Relaxed surfaces of Fe3Co3Ga2 (Pmmm)

Miller indices refer to the conventional cell with roughly a = 4.0 Å, b = 4.0 Å, c = 5.9 Å. A slab's termination, or an adsorbate's site, needn't be the most stable one. Unless it was free, the lattice is the bulk crystal's, which may come from another functional.

A (112) slab (18 Co, 18 Fe and 12 Ga atoms, net moment 75.2 μB), relaxed in r2SCAN:
48
Lattice="5.6224 0 0 -0.0644 8.1802 0 0 0 24.4111" pbc="T T F"
Ga 1.426 2.214 6.85
Ga 4.176 6.359 6.939
Co 0.088 0.17 7.126
Fe 4.249 2.211 7.129
Fe -0.009 4.28 7.126
Co 2.824 0.213 7.172
Fe 1.414 6.369 7.186
Co 2.838 4.255 7.263
Fe 1.441 0.331 9.128
Ga 4.286 0.295 9.122
Co 0.037 2.387 9.12
Fe 2.835 2.391 9.068
Co -0.004 6.457 9.124
Co 2.836 6.469 9.127
Fe 4.246 4.449 9.184
Ga 1.412 4.453 9.225
Fe 0.057 0.46 11.19
Co 2.876 0.452 11.183
Fe 1.459 2.507 11.178
Ga 4.25 2.541 11.186
Co 0.037 4.549 11.21
Co 2.846 4.556 11.216
Ga 1.423 6.566 11.151
Fe 4.238 6.576 11.178
Fe 4.292 0.577 13.233
Co 0.062 2.597 13.195
Co 2.871 2.604 13.201
Fe 1.449 4.646 13.233
Ga 4.28 4.612 13.225
Co 0.032 6.701 13.228
Fe 2.85 6.693 13.221
Ga 1.485 0.587 13.26
Ga 1.495 2.701 15.186
Fe 4.284 2.704 15.228
Co 0.072 0.684 15.284
Co 2.911 0.696 15.287
Fe 0.073 4.763 15.343
Co 2.871 4.766 15.292
Fe 1.467 6.822 15.283
Ga 4.244 6.858 15.289
Co 0.07 2.898 17.148
Fe 1.494 0.784 17.226
Co 0.083 6.94 17.239
Fe 2.917 2.874 17.285
Fe 4.281 4.942 17.282
Co 2.82 6.983 17.285
Ga 4.354 0.794 17.472
Ga 1.482 4.939 17.561

A (100) slab (9 Co, 9 Fe and 6 Ga atoms, net moment 37.5 μB), relaxed in r2SCAN with the first 8 atoms held:
24
Lattice="3.9983 0 0 0 5.9421 0 0 0 24.0221" pbc="T T F"
Fe 0 0 11.023
Ga 1.999 1.53 11.023
Co 0 2.971 11.023
Ga 1.999 4.412 11.023
Co 1.999 0 12.999
Fe 0 1.503 12.999
Co 1.999 2.971 12.999
Fe 0 4.44 12.999
Ga 1.999 1.537 7.029
Ga 1.999 4.406 7.029
Fe 0 0 7.114
Co 0 2.971 7.124
Fe 0 1.506 9.033
Co 1.999 2.971 9.043
Fe 0 4.436 9.033
Co 1.999 0 9.08
Fe 0 0 15.009
Ga 1.999 1.552 14.967
Co 0 2.971 15.008
Ga 1.999 4.39 14.967
Co 1.999 0 16.856
Fe 0 1.493 16.937
Fe 0 4.45 16.937
Co 1.999 2.971 17.019

A (010) slab (9 Co, 9 Fe and 6 Ga atoms, net moment 37.7 μB), relaxed in r2SCAN with the first 8 atoms held:
24
Lattice="3.9528 0 0 0 5.9421 0 0 0 24.1358" pbc="T T F"
Fe 0 0 11.068
Fe 1.976 1.503 11.068
Co 0 2.971 11.068
Fe 1.976 4.44 11.068
Co 1.976 0 13.067
Ga 0 1.53 13.067
Co 1.976 2.971 13.067
Ga 0 4.412 13.067
Fe 0 0 6.828
Co 0 2.971 7.037
Fe 1.976 1.508 7.167
Fe 1.976 4.434 7.167
Ga 0 1.507 9.032
Ga 0 4.435 9.032
Co 1.976 0 9.102
Co 1.976 2.971 9.084
Fe 0 0 15.085
Fe 1.976 1.521 15.07
Co 0 2.971 15.059
Fe 1.976 4.421 15.07
Co 1.976 0 16.931
Co 1.976 2.971 17.033
Ga 0 1.531 17.134
Ga 0 4.411 17.134

A (001) slab (6 Co, 6 Fe and 4 Ga atoms, net moment 25.9 μB), relaxed in r2SCAN with the first 8 atoms held:
16
Lattice="3.9528 0 0 0 3.9983 0 0 0 24.5216" pbc="T T F"
Co 0 0 10.041
Co 1.976 1.999 10.041
Fe 1.976 0 11.51
Ga 0 1.999 11.482
Fe 0 0 13.012
Co 1.976 1.999 13.012
Fe 1.976 0 14.515
Ga 0 1.999 14.542
Fe 0 0 6.944
Co 1.976 1.999 7.203
Fe 1.976 0 8.556
Ga 0 1.999 8.589
Co 0 0 16.035
Co 1.976 1.999 16.042
Fe 1.976 0 17.347
Ga 0 1.999 17.502
